Relaxed structures from a DFT study of a Si dangling bond (backed by three Si, a model of the Pb1 centre) near the interface of Si4O5N2 on Si(001)

They can include metastable forms and reference structures, such as a clean host or a free molecule. Learned potentials proposed many of the starting structures, and made any amorphous part.

A reaction's end (FH7N22O54Si154), relaxed in r2SCAN:
238
Lattice="11.5491 0 0 0 11.5491 0 -0.5436 -0.5228 28.8671" pbc="T T T"
O 10.879 7.345 0.022
O 3.3 11.421 0.326
O 0.389 0.278 0.442
Si 10.318 11.528 0.518
Si 9.289 3.847 0.564
O 5.191 6.043 0.61
Si 4.937 11.284 0.627
Si 2.221 3.572 0.698
Si 4.606 7.549 0.675
Si 5.206 3.296 0.831
Si 9.447 7.478 0.966
Si 2.319 7.585 1.059
Si 1.856 11.496 1.154
O 5.591 8.104 1.848
Si 9.526 1.834 1.85
Si 9.575 9.628 1.936
Si 5.502 5.244 2.05
Si 1.827 5.535 2.064
Si 5.496 1.479 2.154
Si 9.422 5.548 2.199
Si 1.897 1.904 2.339
Si 1.811 9.49 2.321
Si 5.539 9.699 2.286
Si 7.579 1.759 3.296
Si 11.357 1.897 3.426
Si 7.43 5.632 3.408
Si 11.424 5.579 3.44
Si 7.634 9.688 3.376
Si 3.686 5.576 3.531
Si 11.353 9.478 3.5
Si 3.753 1.771 3.698
Si 3.674 9.605 3.716
Si 7.516 7.642 4.695
Si 11.371 -0.077 4.779
Si 7.596 -0.046 4.827
Si 7.514 3.689 4.752
Si 11.37 7.527 4.811
Si 11.386 3.728 4.879
Si 3.707 7.552 4.865
Si 3.738 3.728 4.967
Si 3.658 -0.086 5.067
Si 9.42 7.559 6.135
Si 5.674 -0.11 6.234
Si 9.491 -0.086 6.197
Si 9.427 3.727 6.182
Si 1.748 7.556 6.187
Si 5.653 7.587 6.176
Si 1.675 -0.094 6.255
Si 1.76 3.709 6.25
Si 5.678 3.713 6.252
Si 9.429 5.66 7.549
Si 1.718 9.495 7.538
Si 9.456 9.499 7.515
Si 1.734 1.8 7.617
Si 5.644 1.786 7.601
Si 9.466 1.811 7.579
Si 1.755 5.655 7.586
Si 5.664 5.669 7.568
Si 5.633 9.499 7.562
Si 3.692 1.771 8.922
Si 3.708 5.657 8.924
Si 11.364 5.655 8.933
Si 3.658 9.512 8.874
Si 7.552 9.506 8.919
Si 11.368 9.502 8.909
Si 7.55 1.774 8.953
Si 11.376 1.797 8.965
Si 7.547 5.66 8.962
Si 3.668 -0.152 10.285
Si -0.166 -0.145 10.317
Si 7.535 -0.145 10.329
Si -0.167 3.715 10.298
Si 3.694 3.695 10.262
Si 7.53 3.701 10.278
Si -0.165 7.606 10.282
Si 3.668 7.617 10.263
Si 7.545 7.605 10.296
Si 1.779 3.673 11.637
Si 5.606 3.699 11.632
Si 9.444 3.659 11.621
Si 9.474 7.623 11.642
Si 5.591 7.676 11.617
Si 1.772 -0.157 11.69
Si 5.572 -0.148 11.665
Si 9.466 -0.142 11.69
Si 1.755 7.575 11.663
Si 9.486 5.625 12.848
Si 5.543 5.708 12.851
Si 5.568 1.769 13.018
Si 1.761 5.599 12.966
Si 1.752 1.768 13.062
Si 9.449 1.774 13.06
Si 1.809 9.477 13.086
Si 5.62 9.538 13.118
Si 9.457 9.509 13.086
Si 7.521 5.782 14.048
Si -0.209 5.443 14.253
Si 3.699 5.68 14.311
Si -0.179 1.717 14.445
Si 7.483 1.729 14.384
Si 3.679 1.82 14.439
Si -0.146 9.43 14.409
Si 3.717 9.469 14.533
Si 7.56 9.635 14.521
Si 7.327 3.861 15.287
Si -0.124 7.368 15.53
Si 7.528 7.557 15.593
Si 3.615 3.813 15.749
Si -0.183 -0.227 15.818
Si 3.738 -0.092 15.822
Si -0.262 3.617 15.842
Si 3.734 7.479 15.875
Si 7.622 -0.008 16.066
Si 9.063 3.854 16.75
Si 5.625 4.447 16.805
Si 9.485 7.085 16.773
Si 5.777 6.801 16.946
Si 1.685 6.875 16.927
Si 1.75 0.18 17.031
H 1.734 1.678 17.049
Si 1.707 4.368 17.072
Si 5.579 -0.04 17.321
N 9.273 5.428 17.402
Si 9.679 -0.04 17.487
O 8.302 2.76 17.791
O 1.366 7.84 18.226
O 5.359 10.107 18.213
N 5.649 1.34 18.447
O 6.04 3.953 18.353
N 9.768 7.625 18.416
O 6.269 6.978 18.507
O 9.47 10.225 18.462
O 10.234 1.107 18.556
Si 6.9 2.598 18.62
O 1.992 3.697 18.554
Si 9.687 5.996 18.939
Si 1.843 -0.063 19.364
O 11.121 5.42 19.435
Si 9.383 8.927 19.422
N 3.558 -0.114 19.625
O 3.412 8.655 19.566
Si 4.424 9.929 19.556
Si 1.802 8.364 19.684
Si 4.538 1.31 19.81
Si 7.126 7.054 19.883
N 1.044 1.476 19.959
Si 1.922 3.026 20.035
N 7.795 8.654 20.015
N 1.181 9.979 20.046
Si 10.867 1.308 20.056
O 7.399 2.316 20.126
N 8.467 5.905 20.114
N 3.479 2.51 20.59
O 1.342 7.086 20.67
O 7.556 -0.311 20.81
Si 0.427 5.684 20.795
O 10.369 9.012 20.76
O 5.409 9.693 20.816
O 10.614 -0.02 20.938
O 10.146 2.488 20.912
H 6.132 6.828 20.932
O 1.32 4.289 20.966
Si 7.013 9.734 21.07
Si 7.046 1.175 21.249
Si -0.099 10.17 21.184
N 5.365 1.146 21.365
Si 8.993 5.625 21.719
N 10.729 5.845 22
H 2.897 0.495 22.099
Si 3.87 1.591 22.092
O 8.613 4.14 22.236
Si 9.254 2.659 22.281
O 8 1.634 22.47
O 8.067 6.664 22.557
O 7.314 9.256 22.603
O 0.571 10.316 22.663
Si 7.207 7.802 23.311
O 5.612 7.436 23.366
O 10.177 2.443 23.581
H 1.464 5.115 23.648
O 3.925 2.024 23.665
Si 10.933 6.207 23.674
O 10.719 7.822 23.864
Si 1.017 10.832 24.161
H 6.988 4.397 24.251
N 0.826 5.527 24.318
O 2.515 -0.112 24.397
O 3.191 8.063 24.365
O 9.653 5.573 24.467
O 0.036 0.487 24.584
Si 4.683 7.506 24.692
Si 3.573 1.011 24.934
Si 10.495 1.616 24.929
N 7.808 7.729 24.916
N 7.061 4.928 25.108
N 0.851 9.42 25.122
Si 10.857 8.708 25.226
O 4.568 6.006 25.343
Si 8.335 6.056 25.283
O 4.924 0.261 25.422
O 9.77 9.871 25.467
O 9.199 0.886 25.568
Si 2.169 8.458 25.589
N 5.358 8.612 25.829
O -0.491 2.668 26.004
Si 1.329 5.527 25.974
Si 7.043 8.816 26.035
Si 5.697 5.119 26.131
N 7.27 10.536 26.05
O 3.023 1.91 26.164
O 1.841 7.033 26.3
Si 8.901 11 26.259
O 2.457 4.429 26.368
O 10.819 7.65 26.432
Si 5.934 -0.082 26.663
O 2.934 9.372 26.672
N 5.082 3.65 26.778
N 8.779 6.035 26.926
Si 3.39 3.266 27.017
N -0.016 5.152 26.991
Si 4.436 9.109 27.181
O 6.497 1.298 27.308
Si 10.383 6.364 27.3
Si -0.378 3.514 27.363
O 6.236 6.022 27.381
O 7.459 8.338 27.538
O 9.251 -0.493 27.844
Si 6.076 2.755 27.924
Si 7.578 6.747 27.929
N 5.086 10.548 27.885
O 4.379 7.9 28.236
O 0.73 2.79 28.268
O 9.874 3.514 28.293
O 7.417 3.474 28.478
F -0.278 9.063 28.525
H 1.266 7.147 28.55
N 3.198 3.009 28.742
H 10.976 8.166 28.717

A reaction's end (FH7N22O54Si154), relaxed in r2SCAN:
238
Lattice="11.5491 0 0 0 11.5491 0 -0.5436 -0.5228 28.8671" pbc="T T T"
O 10.898 7.32 0.173
O 3.485 11.297 0.461
Si 2.211 3.532 0.644
Si 9.285 3.855 0.572
O 5.172 6.012 0.58
O 0.145 11.434 0.64
Si 10.086 11.442 0.595
Si 4.576 7.514 0.666
Si 5.099 11.243 0.695
Si 5.222 3.274 0.822
Si 1.823 11.305 0.878
Si 2.277 7.534 1.016
Si 9.447 7.452 1.015
O 5.587 8.049 1.825
Si 9.464 1.827 1.856
Si 5.481 5.226 2.034
Si 1.792 5.484 2.02
Si 9.469 9.561 2.005
Si 1.844 1.742 2.122
Si 5.53 1.476 2.167
Si 9.373 5.519 2.23
Si 1.801 9.437 2.256
Si 5.585 9.624 2.325
Si 7.568 1.754 3.335
Si 11.364 1.837 3.346
Si 11.403 5.545 3.422
Si 7.389 5.598 3.429
Si 3.648 5.541 3.497
Si 11.344 9.451 3.458
Si 7.608 9.612 3.475
Si 3.671 1.701 3.58
Si 3.655 9.559 3.669
Si 7.492 7.579 4.75
Si 11.359 11.438 4.742
Si 7.576 -0.068 4.848
Si 7.488 3.665 4.777
Si 11.382 3.67 4.826
Si 3.681 7.515 4.84
Si 11.359 7.503 4.784
Si 3.687 3.656 4.89
Si 3.632 11.428 5.009
Si 9.424 7.519 6.138
Si 1.739 3.67 6.218
Si 5.617 3.664 6.22
Si 9.43 3.689 6.161
Si 1.729 7.527 6.17
Si 5.61 7.546 6.184
Si 1.661 11.425 6.222
Si 5.634 11.416 6.215
Si 9.49 11.434 6.186
Si 9.433 5.617 7.539
Si 1.704 9.47 7.518
Si 5.604 9.474 7.548
Si 9.448 9.47 7.505
Si 1.72 1.766 7.594
Si 5.612 1.755 7.591
Si 9.459 1.781 7.567
Si 1.739 5.618 7.561
Si 5.622 5.619 7.553
Si 3.668 1.746 8.917
Si 7.532 1.749 8.932
Si 3.681 5.626 8.917
Si 7.528 5.622 8.93
Si 11.36 5.623 8.926
Si 3.637 9.49 8.866
Si 7.534 9.482 8.898
Si 11.359 9.478 8.898
Si 11.368 1.771 8.953
Si -0.174 -0.169 10.308
Si 3.653 -0.174 10.281
Si 7.521 -0.168 10.312
Si -0.172 3.687 10.292
Si 3.676 3.67 10.259
Si 7.518 3.675 10.263
Si -0.172 7.581 10.269
Si 3.651 7.592 10.251
Si 7.528 7.574 10.268
Si 9.434 3.639 11.608
Si 1.768 3.653 11.639
Si 5.595 3.68 11.621
Si 9.46 7.601 11.62
Si 5.58 7.655 11.601
Si 1.761 -0.176 11.687
Si 5.562 -0.165 11.656
Si 9.454 -0.161 11.676
Si 1.744 7.557 11.657
Si 9.478 5.609 12.836
Si 5.535 5.691 12.842
Si 5.561 1.754 13.012
Si 9.441 1.756 13.05
Si 1.753 5.583 12.963
Si 1.744 1.75 13.061
Si 1.801 9.459 13.082
Si 5.613 9.518 13.106
Si 9.446 9.489 13.07
Si 7.514 5.771 14.039
Si -0.217 5.435 14.248
Si 3.693 5.67 14.308
Si -0.187 1.706 14.439
Si 7.479 1.722 14.379
Si 3.674 1.809 14.436
Si -0.156 9.416 14.399
Si 3.713 9.456 14.527
Si 7.554 9.62 14.512
Si 7.328 3.856 15.285
Si -0.127 7.36 15.528
Si 7.528 7.544 15.59
Si 3.611 3.804 15.748
Si -0.186 -0.239 15.81
Si 3.736 -0.104 15.818
Si -0.266 3.61 15.835
Si 3.734 7.471 15.874
Si 7.621 -0.018 16.056
Si 9.066 3.856 16.749
Si 5.622 4.442 16.8
Si 9.486 7.08 16.776
Si 5.78 6.795 16.95
Si 1.683 6.878 16.929
Si 1.747 0.171 17.027
H 1.73 1.669 17.045
Si 1.701 4.369 17.066
Si 5.581 -0.046 17.313
N 9.286 5.424 17.416
Si 9.681 -0.042 17.479
O 8.304 2.756 17.782
O 1.369 7.841 18.234
O 5.364 10.107 18.217
O 6.04 3.951 18.349
N 5.652 1.339 18.435
N 9.774 7.629 18.418
O 10.241 1.115 18.537
O 6.283 6.969 18.51
O 9.477 10.232 18.467
Si 6.902 2.597 18.609
O 1.979 3.709 18.555
Si 9.7 6.002 18.95
Si 1.844 -0.057 19.363
Si 9.387 8.932 19.423
O 11.131 5.437 19.466
N 3.559 -0.108 19.623
O 3.415 8.663 19.571
Si 4.428 9.935 19.558
Si 1.806 8.371 19.691
Si 4.541 1.315 19.796
Si 7.137 7.056 19.888
Si 10.867 1.321 20.039
N 1.045 1.484 19.957
Si 1.922 3.036 20.033
N 7.799 8.66 20.015
O 7.403 2.321 20.115
N 8.486 5.919 20.13
N 1.185 9.987 20.061
N 3.485 2.522 20.575
O 1.357 7.099 20.686
O 7.56 -0.302 20.803
Si 0.445 5.698 20.822
O 10.369 9.022 20.769
O 5.413 9.701 20.821
O 10.602 -0.007 20.917
O 10.147 2.5 20.898
H 6.145 6.83 20.94
O 1.326 4.292 20.981
Si 7.019 9.744 21.068
Si 7.049 1.183 21.237
Si -0.106 10.192 21.183
N 5.369 1.152 21.35
Si 9.017 5.644 21.735
N 10.752 5.874 22.037
H 2.897 0.526 22.098
Si 3.882 1.612 22.076
O 8.632 4.155 22.237
Si 9.255 2.668 22.268
O 7.997 1.649 22.461
O 8.105 6.695 22.566
O 7.331 9.278 22.604
O 0.535 10.375 22.678
Si 7.242 7.826 23.319
O 5.651 7.447 23.369
O 3.957 2.049 23.649
O 10.178 2.435 23.565
H 1.282 4.775 23.739
Si 10.96 6.177 23.724
O 10.793 7.765 24.075
Si 1.01 10.901 24.16
H 7.094 4.377 24.34
N 0.865 5.489 24.323
O 3.252 8.122 24.338
O 2.521 -0.068 24.382
O 9.653 5.546 24.468
O 0.063 0.56 24.647
Si 4.727 7.517 24.691
Si 3.588 1.049 24.918
N 7.835 7.758 24.926
Si 10.489 1.676 24.954
N 0.893 9.484 25.124
N 7.114 4.961 25.164
Si 8.388 6.093 25.325
O 4.907 0.264 25.435
O 4.603 6.032 25.361
Si 10.908 8.761 25.357
Si 2.199 8.49 25.514
O 9.809 9.93 25.477
O 9.22 0.929 25.628
N 5.369 8.629 25.836
O 10.991 2.811 25.977
Si 1.352 5.555 25.981
Si 7.063 8.843 26.036
N 7.278 10.56 25.997
O 3.03 1.959 26.132
Si 5.736 5.148 26.16
O 1.847 7.085 26.225
Si 8.898 11.027 26.274
O 2.487 4.481 26.397
Si 5.953 -0.072 26.649
O 10.91 7.91 26.724
O 2.952 9.412 26.676
N 5.102 3.677 26.782
N 8.872 6.168 26.949
Si 3.409 3.292 27.019
N 0.007 5.267 27.021
Si 4.495 9.113 27.212
O 6.509 1.312 27.281
Si -0.386 3.62 27.36
O 6.287 6.056 27.398
Si 10.459 6.52 27.442
H 2.022 10.056 27.396
O 7.451 8.391 27.553
Si 6.096 2.765 27.916
F 1.165 10.449 27.855
N 5.158 10.537 27.894
O 9.153 11.021 27.875
Si 7.621 6.802 27.952
O 0.765 2.838 28.161
O 4.336 7.895 28.23
O 7.453 3.478 28.429
O 9.924 3.58 28.365
H 1.247 7.208 28.507
N 3.214 2.979 28.728

A reaction's end (FH7N22O54Si154), relaxed in r2SCAN:
238
Lattice="11.5491 0 0 0 11.5491 0 -0.5436 -0.5228 28.8671" pbc="T T T"
O 10.906 7.327 0.148
O 3.304 11.372 0.327
O 0.311 0.018 0.443
Si 10.228 11.483 0.545
Si 9.293 3.862 0.575
O 5.169 6.017 0.591
Si 4.577 7.525 0.646
Si 4.939 11.256 0.62
Si 2.209 3.537 0.679
Si 5.208 3.277 0.836
Si 9.463 7.468 1.007
Si 2.291 7.502 1.068
Si 1.827 11.361 1.107
Si 9.51 1.827 1.847
O 5.598 8.087 1.786
Si 5.484 5.232 2.041
Si 9.532 9.597 1.973
Si 5.485 1.452 2.146
Si 1.816 5.47 2.09
Si 9.389 5.534 2.232
Si 1.853 1.812 2.259
Si 1.792 9.405 2.331
Si 5.526 9.664 2.275
Si 7.561 1.736 3.295
Si 11.349 1.857 3.412
Si 7.398 5.609 3.424
Si 7.599 9.656 3.4
Si 3.677 5.535 3.538
Si 11.405 5.545 3.451
Si 11.334 9.448 3.508
Si 3.706 1.721 3.652
Si 3.664 9.547 3.709
Si 7.493 7.612 4.714
Si 7.578 -0.067 4.832
Si 7.492 3.659 4.756
Si 11.354 7.496 4.817
Si 11.36 11.442 4.78
Si 3.718 3.671 4.949
Si 11.371 3.688 4.876
Si 3.696 7.508 4.875
Si 3.64 11.423 5.043
Si 9.405 7.529 6.143
Si 1.747 3.675 6.245
Si 5.652 3.668 6.248
Si 9.412 3.693 6.18
Si 1.734 7.528 6.191
Si 5.635 7.554 6.192
Si 5.651 11.414 6.227
Si 9.478 11.435 6.198
Si 1.667 11.426 6.251
Si 9.418 5.626 7.55
Si 1.708 9.469 7.539
Si 9.445 9.473 7.518
Si 1.726 1.77 7.616
Si 5.628 1.752 7.606
Si 9.454 1.782 7.581
Si 1.744 5.622 7.584
Si 5.646 5.628 7.568
Si 5.618 9.475 7.563
Si 3.679 1.746 8.929
Si 3.695 5.629 8.926
Si 11.354 5.627 8.934
Si 3.647 9.49 8.878
Si 7.539 9.482 8.919
Si 11.358 9.478 8.91
Si 7.538 1.745 8.955
Si 11.367 1.771 8.965
Si 7.534 5.627 8.96
Si -0.172 -0.169 10.319
Si 3.66 -0.175 10.292
Si 7.527 -0.17 10.333
Si -0.173 3.689 10.3
Si 3.685 3.671 10.267
Si 7.522 3.674 10.282
Si -0.172 7.581 10.281
Si 3.659 7.592 10.263
Si 7.534 7.578 10.292
Si 9.438 3.637 11.623
Si 1.772 3.652 11.643
Si 5.598 3.679 11.636
Si 9.466 7.601 11.639
Si 5.583 7.655 11.618
Si 1.765 -0.177 11.695
Si 5.566 -0.168 11.671
Si 9.46 -0.163 11.692
Si 1.748 7.554 11.664
Si 9.482 5.606 12.85
Si 5.539 5.689 12.855
Si 5.565 1.752 13.024
Si 1.758 5.581 12.97
Si 1.748 1.749 13.067
Si 9.446 1.754 13.063
Si 1.806 9.457 13.088
Si 5.617 9.517 13.12
Si 9.452 9.487 13.085
Si 7.517 5.768 14.05
Si -0.212 5.43 14.256
Si 3.696 5.666 14.317
Si -0.181 1.701 14.448
Si 7.482 1.718 14.389
Si 3.676 1.805 14.445
Si -0.148 9.413 14.408
Si 3.715 9.452 14.537
Si 7.558 9.618 14.524
Si 7.33 3.851 15.294
Si -0.122 7.356 15.534
Si 7.53 7.541 15.599
Si -0.181 -0.244 15.818
Si 3.739 -0.108 15.827
Si -0.261 3.604 15.843
Si 3.614 3.8 15.756
Si 3.735 7.466 15.883
Si 7.624 -0.022 16.066
Si 9.07 3.85 16.755
Si 5.625 4.435 16.81
Si 9.49 7.076 16.78
Si 1.686 6.869 16.936
Si 1.751 0.167 17.034
H 1.733 1.666 17.049
Si 5.781 6.789 16.956
Si 1.705 4.362 17.074
Si 5.584 -0.052 17.323
N 9.291 5.42 17.416
Si 9.684 -0.047 17.484
O 8.307 2.752 17.79
O 1.369 7.833 18.239
O 5.366 10.099 18.221
N 5.656 1.332 18.444
O 6.044 3.943 18.359
N 9.778 7.624 18.421
O 10.246 1.113 18.537
O 6.282 6.962 18.516
O 9.476 10.227 18.471
Si 6.906 2.589 18.618
O 1.986 3.699 18.56
Si 9.706 5.995 18.95
Si 1.849 -0.065 19.369
Si 9.389 8.925 19.427
O 11.138 5.428 19.462
N 3.564 -0.117 19.628
O 3.416 8.654 19.573
Si 4.43 9.925 19.563
Si 1.807 8.362 19.696
Si 4.545 1.307 19.806
Si 7.14 7.045 19.891
Si 10.871 1.315 20.041
N 1.049 1.475 19.962
Si 1.929 3.025 20.038
N 7.801 8.649 20.02
O 7.411 2.306 20.122
N 8.489 5.907 20.126
N 1.186 9.979 20.06
N 3.49 2.513 20.582
O 1.356 7.089 20.688
O 7.561 -0.317 20.812
Si 0.449 5.685 20.821
O 10.371 9.014 20.771
O 5.414 9.688 20.825
O 10.597 -0.017 20.907
O 10.155 2.493 20.904
H 6.151 6.815 20.945
O 1.332 4.283 20.982
Si 7.019 9.729 21.076
Si 7.055 1.169 21.245
Si -0.105 10.187 21.181
N 5.374 1.146 21.359
Si 9.017 5.625 21.73
N 10.753 5.844 22.034
H 2.908 0.513 22.1
Si 3.886 1.603 22.087
O 8.623 4.14 22.231
Si 9.259 2.659 22.272
O 8.009 1.632 22.466
O 8.114 6.679 22.564
O 7.327 9.258 22.61
O 0.537 10.382 22.668
Si 7.244 7.802 23.32
O 5.66 7.402 23.365
O 10.181 2.444 23.574
O 3.951 2.047 23.656
H 1.328 4.782 23.723
Si 10.96 6.129 23.722
O 10.775 7.718 24.07
Si 1.009 10.893 24.16
H 7.067 4.367 24.338
N 0.868 5.457 24.32
O 3.235 8.047 24.304
O 2.512 -0.06 24.372
O 9.652 5.505 24.472
O 0.05 0.546 24.642
Si 4.718 7.489 24.679
Si 3.581 1.043 24.927
N 7.856 7.739 24.921
Si 10.489 1.667 24.954
N 0.877 9.463 25.092
N 7.107 4.939 25.171
Si 8.383 6.069 25.315
Si 10.898 8.753 25.306
O 4.916 0.277 25.431
O 4.598 6.004 25.364
O 9.793 9.916 25.442
Si 2.217 8.504 25.507
O 9.208 0.923 25.612
N 5.398 8.586 25.818
O 11.007 2.777 25.996
Si 1.36 5.559 25.974
Si 7.07 8.822 26.032
N 7.273 10.547 26.021
O 3.024 1.959 26.14
Si 5.73 5.134 26.17
O 1.811 7.097 26.219
Si 8.896 11.018 26.256
O 2.483 4.483 26.419
O 3.027 9.44 26.526
Si 5.935 -0.085 26.66
O 10.871 7.922 26.723
N 5.099 3.665 26.802
N 8.86 6.145 26.943
Si 3.403 3.287 27.03
N -0.001 5.257 26.997
Si 4.459 9.099 27.152
O 6.498 1.292 27.31
Si -0.387 3.613 27.362
O 6.285 6.04 27.412
Si 10.441 6.486 27.425
O 7.466 8.379 27.552
H 0.25 8.742 27.702
O 9.217 11.006 27.849
Si 6.086 2.749 27.934
N 5.108 10.525 27.883
Si 7.619 6.793 27.953
F 0.979 9.243 28.058
O 0.737 2.847 28.217
O 4.289 7.885 28.192
O 9.9 3.604 28.34
O 7.439 3.46 28.464
H 1.25 6.963 28.559
N 3.2 2.981 28.744

A reaction's end (FH7N22O54Si154), relaxed in r2SCAN:
238
Lattice="11.5491 0 0 0 11.5491 0 -0.5436 -0.5228 28.8671" pbc="T T T"
O 10.924 7.245 0.152
O 0.413 11.344 0.322
O 3.311 11.305 0.34
Si 10.317 11.411 0.502
Si 9.294 3.835 0.554
Si 4.956 11.26 0.627
Si 2.196 3.584 0.654
O 5.296 6.07 0.674
Si 4.671 7.563 0.745
Si 5.183 3.316 0.809
Si 9.486 7.429 0.993
Si 2.356 7.667 1.146
Si 1.86 11.361 1.142
Si 9.567 1.789 1.806
O 5.643 8.114 1.926
Si 1.798 5.558 2.025
Si 9.573 9.57 1.956
Si 5.48 1.484 2.121
Si 5.519 5.224 2.092
Si 1.852 1.849 2.235
Si 9.387 5.505 2.226
Si 5.574 9.717 2.325
Si 1.829 9.483 2.48
Si 7.586 1.737 3.259
Si 11.36 1.874 3.409
Si 11.409 5.572 3.433
Si 7.657 9.679 3.414
Si 3.664 5.586 3.513
Si 7.427 5.603 3.46
Si 11.327 9.475 3.55
Si 3.708 1.747 3.637
Si 3.73 9.607 3.786
Si 7.518 7.627 4.72
Si 11.362 -0.074 4.801
Si 7.603 -0.037 4.833
Si 7.517 3.649 4.76
Si 11.359 7.507 4.827
Si 3.706 3.708 4.924
Si 11.388 3.715 4.865
Si 3.717 7.535 4.89
Si 3.661 -0.06 5.084
Si 5.679 -0.099 6.242
Si 9.486 -0.076 6.217
Si 1.753 3.697 6.245
Si 5.653 3.687 6.226
Si 9.431 3.708 6.183
Si 1.745 7.549 6.193
Si 9.417 7.546 6.157
Si 5.658 7.569 6.199
Si 1.673 -0.094 6.265
Si 1.715 9.49 7.542
Si 9.453 9.498 7.522
Si 1.73 1.798 7.625
Si 5.638 1.788 7.612
Si 9.466 1.813 7.599
Si 1.753 5.643 7.586
Si 5.66 5.64 7.565
Si 9.427 5.641 7.556
Si 5.628 9.498 7.562
Si 3.686 1.767 8.931
Si 3.705 5.646 8.924
Si 11.363 5.646 8.937
Si 3.655 9.51 8.877
Si 7.546 9.505 8.921
Si 11.365 9.501 8.914
Si 7.545 1.78 8.963
Si 11.376 1.796 8.979
Si 7.541 5.642 8.964
Si 3.663 -0.155 10.291
Si -0.167 -0.148 10.325
Si 7.529 -0.145 10.331
Si -0.168 3.713 10.309
Si 3.689 3.691 10.27
Si 7.527 3.699 10.295
Si -0.169 7.602 10.281
Si 3.665 7.61 10.26
Si 7.537 7.597 10.29
Si 1.777 3.672 11.647
Si 5.6 3.698 11.641
Si 9.443 3.659 11.631
Si 9.467 7.62 11.638
Si 5.587 7.673 11.617
Si 1.769 -0.159 11.697
Si 5.567 -0.148 11.669
Si 9.461 -0.142 11.693
Si 1.752 7.573 11.662
Si 9.483 5.628 12.852
Si 5.538 5.709 12.856
Si 5.563 1.769 13.025
Si 1.757 5.601 12.971
Si 1.748 1.767 13.069
Si 9.445 1.773 13.066
Si 1.806 9.475 13.087
Si 5.616 9.536 13.118
Si 9.45 9.508 13.084
Si 7.516 5.786 14.05
Si -0.213 5.448 14.257
Si 3.694 5.684 14.316
Si 7.479 1.733 14.388
Si 3.675 1.822 14.446
Si -0.15 9.43 14.406
Si -0.182 1.718 14.45
Si 3.713 9.471 14.534
Si 7.555 9.638 14.521
Si 7.322 3.866 15.289
Si -0.128 7.374 15.532
Si 7.523 7.562 15.594
Si -0.187 -0.229 15.818
Si 3.733 -0.092 15.827
Si -0.267 3.621 15.844
Si 3.609 3.818 15.753
Si 3.728 7.484 15.877
Si 7.616 -0.005 16.067
Si 9.059 3.863 16.751
Si 5.619 4.454 16.806
Si 9.48 7.094 16.774
Si 5.77 6.808 16.947
Si 1.679 6.886 16.932
Si 1.744 0.181 17.034
H 1.727 1.68 17.048
Si 1.7 4.378 17.073
Si 5.575 -0.035 17.325
N 9.273 5.437 17.402
Si 9.674 -0.036 17.484
O 8.297 2.769 17.79
O 1.362 7.855 18.229
O 5.356 10.116 18.223
N 5.642 1.35 18.444
O 6.035 3.962 18.354
N 9.761 7.636 18.417
O 10.234 1.119 18.541
O 6.259 6.989 18.507
O 9.461 10.236 18.466
Si 6.894 2.607 18.619
O 1.985 3.709 18.555
Si 9.683 6.006 18.94
Si 1.837 -0.054 19.368
O 11.119 5.436 19.438
Si 9.373 8.936 19.425
N 3.552 -0.103 19.628
O 3.405 8.667 19.572
Si 4.419 9.939 19.565
Si 1.795 8.375 19.691
Si 4.531 1.322 19.808
Si 7.116 7.062 19.884
Si 10.86 1.322 20.045
N 1.037 1.487 19.957
Si 1.914 3.038 20.035
N 7.786 8.662 20.018
O 7.394 2.323 20.123
N 8.456 5.912 20.106
N 1.173 9.99 20.055
N 3.474 2.526 20.586
O 1.337 7.098 20.672
O 7.547 -0.302 20.806
Si 0.423 5.697 20.803
O 10.357 9.025 20.766
O 5.403 9.702 20.826
O 10.597 -0.005 20.922
O 10.137 2.503 20.898
H 6.123 6.831 20.933
O 1.301 4.291 20.97
Si 7.009 9.743 21.076
Si 7.039 1.183 21.245
Si -0.114 10.19 21.183
N 5.359 1.158 21.36
Si 8.982 5.638 21.712
N 10.71 5.869 21.992
H 2.884 0.526 22.095
Si 3.868 1.611 22.089
O 8.601 4.15 22.221
Si 9.243 2.671 22.266
O 7.994 1.643 22.466
O 8.083 6.698 22.542
O 7.321 9.278 22.61
O 0.536 10.352 22.67
Si 7.234 7.822 23.321
O 5.647 7.435 23.372
O 10.176 2.45 23.56
O 3.939 2.03 23.667
H 1.047 4.555 23.696
Si 10.928 6.156 23.677
O 10.812 7.741 24.036
N 0.808 5.39 24.217
Si 1.013 10.869 24.158
H 7.06 4.39 24.316
O 3.25 8.13 24.311
O 2.528 -0.108 24.365
O 9.621 5.537 24.433
O 0.068 0.548 24.607
Si 4.711 7.525 24.687
Si 3.601 0.987 24.915
Si 10.494 1.655 24.929
N 7.841 7.748 24.923
N 0.882 9.468 25.125
N 7.092 4.957 25.151
Si 8.376 6.08 25.316
Si 10.907 8.738 25.323
O 4.948 0.217 25.378
O 4.58 6.039 25.372
O 9.798 9.907 25.417
Si 2.194 8.466 25.518
O 9.215 0.909 25.587
N 5.384 8.608 25.846
Si 1.317 5.464 25.857
O 11.017 2.756 25.976
Si 7.067 8.823 26.048
N 7.286 10.543 26.041
O 1.79 6.994 26.057
O 3.081 1.841 26.188
O 2.411 4.307 26.19
Si 5.718 5.15 26.15
Si 8.916 11.005 26.239
Si 5.935 -0.092 26.646
O 10.865 7.884 26.683
O 2.945 9.275 26.689
N 5.077 3.678 26.769
N 8.876 6.13 26.938
Si 3.386 3.252 26.962
N 0.018 5.224 26.977
Si 4.456 9.084 27.197
O 6.466 1.304 27.283
Si -0.396 3.597 27.341
O 6.293 6.032 27.399
Si 10.478 6.486 27.41
O 7.474 8.366 27.559
H 2.886 6.124 27.756
O 9.259 11.009 27.829
Si 6.063 2.761 27.909
Si 7.635 6.775 27.942
N 5.083 10.548 27.874
O 0.705 2.817 28.221
H 2.986 5.532 28.191
O 9.877 3.589 28.301
O 4.442 7.926 28.309
O 7.421 3.441 28.47
F 1.254 7.556 28.557
N 3.18 3.057 28.706
